Relaxed surfaces of PdPt3Ir4Ni8O32 (P2)

Miller indices refer to the conventional cell with roughly a = 9.0 Å, b = 5.5 Å, c = 9.8 Å, beta = 90.3°. A slab's termination, or an adsorbate's site, needn't be the most stable one. Unless it was free, the lattice is the bulk crystal's, which may come from another functional.

A (10-1) slab (8 Ir, 16 Ni, 64 O, 2 Pd and 6 Pt atoms, net moment 8.6 μB), relaxed in r2SCAN with the first 36 atoms held:
96
Lattice="5.409 0 0 0 13.2091 0 0 0 27.9819" pbc="T T F"
O 2.088 3.252 11.993
O 2.098 9.859 12.006
O 4.806 3.195 12.091
O 4.808 9.797 12.093
Ir 0.845 1.898 12.318
Ni 1.967 5.211 12.335
Ir 0.851 8.512 12.332
Ni 1.975 11.818 12.319
O 4.813 0.62 12.574
O 4.808 7.225 12.572
O 2.091 0.558 12.655
O 2.092 7.166 12.669
O 0.631 5.191 13.727
O 3.247 5.22 13.685
O 0.634 11.795 13.718
O 3.248 11.825 13.678
Ni 3.474 0.522 13.963
Pt 4.606 3.823 13.971
Ni 3.474 7.123 13.979
Pt 4.606 10.427 13.971
O 0.631 2.454 14.215
O 0.634 9.059 14.224
O 3.247 2.425 14.257
O 3.248 9.029 14.264
O 2.092 0.479 15.273
O 2.091 7.087 15.287
O 4.808 0.42 15.37
O 4.813 7.025 15.368
Ni 1.967 2.434 15.607
Ir 0.845 5.747 15.624
Ni 1.975 9.037 15.623
Ir 0.851 12.342 15.61
O 4.808 11.058 15.849
O 2.088 4.393 15.949
O 4.806 4.45 15.851
O 2.098 10.996 15.936
O 0.732 4.337 7.139
O 0.751 10.903 7.198
O 4.788 6.007 8.828
O 1.94 6.075 8.778
O 4.783 12.581 8.841
O 1.936 12.683 8.802
Ir 0.804 4.649 8.855
Ir 0.794 11.265 8.915
Ni 1.958 1.289 9.209
O 2.158 3.271 9.168
Ni 1.956 7.9 9.187
O 2.181 9.876 9.214
O 4.943 3.496 9.408
O 4.95 10.067 9.439
O 3.413 1.42 10.29
O 3.407 8.01 10.307
O 0.605 1.375 10.459
O 0.612 7.956 10.47
Ni 3.503 3.313 10.638
Pt 4.646 6.542 10.701
Ni 3.505 9.916 10.656
Pd 4.648 13.142 10.701
O 0.665 5.217 10.935
O 3.259 5.2 10.967
O 0.672 11.802 10.952
O 3.247 11.769 10.957
O 0.654 2.395 17.045
O 3.239 2.445 16.976
O 0.664 9.012 17.036
O 3.24 9.065 16.979
Pt 4.6 1.051 17.239
Pd 4.603 7.655 17.24
Ni 3.483 10.955 17.247
Ni 3.485 4.354 17.251
O 3.278 6.221 17.491
O 0.643 6.271 17.508
O 3.278 12.842 17.494
O 0.63 12.886 17.5
O 2.151 4.263 18.643
O 2.149 10.871 18.629
O 4.861 4.392 18.683
O 4.857 10.991 18.671
Ni 1.971 6.249 18.817
Ni 1.959 12.85 18.832
Ir 0.791 2.963 18.938
Ir 0.791 9.556 18.916
O 4.697 1.67 19.136
O 4.711 8.263 19.137
O 1.854 8.049 19.45
O 1.844 1.44 19.467
O 3.133 6.051 20.28
O 3.132 12.652 20.29
Ni 3.395 1.429 20.524
Pt 4.115 4.418 20.532
Ni 3.406 8.041 20.504
Pt 4.126 11.023 20.526
O 0.471 3.532 20.721
O 0.48 10.145 20.701
O 3.528 2.965 21.515
O 3.536 9.569 21.507

A (100) slab (8 Ir, 16 Ni, 64 O, 2 Pd and 6 Pt atoms, net moment 8.1 μB), relaxed in r2SCAN with the first 52 atoms held:
96
Lattice="5.409 0 0 0 10.0727 0 0 0 31.5231" pbc="T T F"
Ni 1.975 0.003 11.447
Ni 3.474 2.526 11.449
Ni 1.967 5.048 11.451
Ni 3.467 7.568 11.455
O 0.634 0.897 12.523
O 3.248 0.894 12.473
O 2.092 3.346 12.47
O 0.631 5.934 12.525
O 3.244 5.935 12.472
O 2.098 8.385 12.485
O 4.808 3.364 12.583
O 4.808 8.395 12.591
Pt 4.606 0.023 13.606
Ir 0.851 2.544 13.603
Pt 4.602 5.06 13.606
Ir 0.851 7.576 13.609
O 4.808 1.724 14.62
O 4.808 6.755 14.628
O 2.098 1.734 14.727
O 0.631 4.186 14.686
O 3.244 4.184 14.74
O 2.092 6.773 14.741
O 0.634 9.223 14.688
O 3.248 9.226 14.738
Ni 1.975 0.043 15.765
Ni 3.467 2.552 15.756
Ni 1.967 5.072 15.76
Ni 3.474 7.593 15.763
O 0.637 0.926 16.81
O 3.246 0.935 16.762
O 2.088 3.363 16.776
O 0.631 5.963 16.83
O 3.247 5.958 16.779
O 2.091 8.418 16.779
O 4.806 3.383 16.887
O 4.813 8.423 16.881
Pd 4.605 0.047 17.906
Ir 0.845 2.546 17.905
Pt 4.606 5.083 17.906
Ir 0.845 7.62 17.907
O 4.813 1.743 18.93
O 4.806 6.784 18.925
O 2.091 1.749 19.033
O 0.631 4.204 18.982
O 3.247 4.209 19.033
O 2.088 6.804 19.035
O 0.637 9.241 19.001
O 3.246 9.231 19.049
Ni 1.975 0.05 20.047
Ni 3.474 2.573 20.049
Ni 1.967 5.095 20.051
Ni 3.467 7.615 20.055
Ni 1.937 4.908 7.636
Ni 1.942 9.979 7.658
O 3.42 0.64 7.98
O 1.926 3.178 7.999
O 3.42 5.686 7.993
O 1.942 8.239 8.001
O 0.567 0.906 8.194
O 0.579 5.943 8.203
O 4.78 3.395 8.343
O 4.775 8.405 8.375
Ir 0.806 2.539 9.3
Pt 4.587 5.055 9.343
Ir 0.829 7.617 9.299
Pd 4.588 10.071 9.35
O 2.113 1.678 10.369
O 4.805 1.736 10.354
O 0.656 4.192 10.366
O 3.234 4.155 10.428
O 2.119 6.733 10.38
O 4.812 6.76 10.368
O 0.673 9.226 10.392
O 3.228 9.162 10.445
O 3.255 0.975 21.067
O 2.128 3.421 21.143
O 3.253 6.016 21.066
O 0.688 0.911 21.167
O 4.787 3.363 21.175
O 0.686 5.947 21.169
O 4.785 8.393 21.18
O 2.131 8.461 21.154
Pt 4.598 0.037 22.175
Ir 0.859 2.557 22.219
Pt 4.596 5.074 22.176
Ir 0.857 7.592 22.225
O 4.816 1.654 23.3
O 0.476 4.096 23.297
O 4.815 6.689 23.307
O 0.476 9.133 23.299
O 3.253 4.435 23.383
O 3.255 9.472 23.384
O 1.975 1.993 23.55
O 1.975 7.03 23.555
Ni 3.52 2.779 23.843
Ni 3.521 7.817 23.846

A (001) slab (8 Ir, 16 Ni, 64 O, 2 Pd and 6 Pt atoms, net moment 12.5 μB), relaxed in r2SCAN with the first 54 atoms held:
96
Lattice="5.409 0 0 0 8.6004 0 0 0 34.475" pbc="T T F"
O 4.806 1.001 11.396
O 4.808 5.305 11.401
O 3.244 3.144 12.209
O 0.631 3.197 12.211
O 0.631 7.501 12.205
O 3.247 7.451 12.21
Ni 1.967 2.118 13.091
Pt 4.602 4.273 13.091
Ni 1.967 6.427 13.09
Pt 4.606 8.573 13.091
O 0.631 1.044 13.976
O 3.247 1.095 13.971
O 0.631 5.349 13.971
O 3.244 5.402 13.972
O 2.092 3.128 14.798
O 4.808 3.241 14.781
O 2.088 7.434 14.805
O 4.806 7.545 14.786
Ni 3.474 2.102 15.612
Ir 0.851 4.256 15.607
Ni 3.467 6.41 15.611
Ir 0.845 8.558 15.628
O 4.813 0.979 16.437
O 2.091 1.081 16.431
O 4.808 5.269 16.432
O 2.098 5.376 16.422
O 0.634 3.168 17.248
O 3.246 7.407 17.233
O 0.637 7.455 17.242
O 3.248 3.118 17.25
Ni 1.975 2.086 18.135
Pt 4.606 4.245 18.127
Ni 1.975 6.404 18.119
Pd 4.605 8.545 18.127
O 0.637 1.036 19.012
O 3.246 1.084 19.022
O 0.634 5.323 19.007
O 3.248 5.373 19.004
O 2.098 3.115 19.832
O 4.808 3.221 19.823
O 2.091 7.409 19.823
O 4.813 7.512 19.818
Ni 3.467 2.081 20.644
Ir 0.851 4.234 20.648
Ni 3.474 6.389 20.642
Ir 0.845 8.533 20.627
O 2.088 1.057 21.449
O 4.806 0.946 21.469
O 4.808 5.25 21.474
O 2.092 5.362 21.456
O 0.631 3.142 22.283
O 3.244 3.089 22.282
O 0.631 7.446 22.278
O 3.247 7.396 22.283
O 0.413 2.972 7.2
O 3.022 3.349 7.214
O 3.003 7.539 7.278
Pt 4.55 4.12 8.008
Pd 4.369 0 8.078
Ni 1.822 2.251 8.1
Ni 2.043 6.4 8.193
O 0.683 0.87 8.768
O 0.736 5.232 8.815
O 3.269 1.375 8.867
O 3.422 5.428 8.894
O 4.95 7.433 9.703
O 2.118 3.174 9.805
O 4.888 3.22 9.789
O 2.232 7.51 9.769
Ir 0.844 8.551 10.534
Ni 3.47 2.134 10.594
Ir 0.853 4.292 10.579
Ni 3.527 6.424 10.585
O 2.078 1.093 11.375
O 2.089 5.435 11.384
Pt 4.579 4.208 23.149
Ni 1.955 2.074 23.171
Ni 1.967 6.404 23.176
Pt 4.62 8.527 23.173
O 0.672 0.947 24.037
O 3.239 1.038 23.989
O 0.578 5.322 24.015
O 3.221 5.344 23.994
O 4.746 3.276 24.885
O 2.068 7.382 24.939
O 2.007 3.04 24.96
O 4.754 7.617 24.961
Ni 3.55 2.01 25.601
Ni 3.549 6.319 25.631
Ir 0.892 4.39 25.672
Ir 0.873 8.599 25.834
O 5.083 1.29 26.427
O 2.371 0.933 26.492
O 2.304 5.231 26.463
O 4.976 5.347 26.465
O 0.75 7.57 27.256
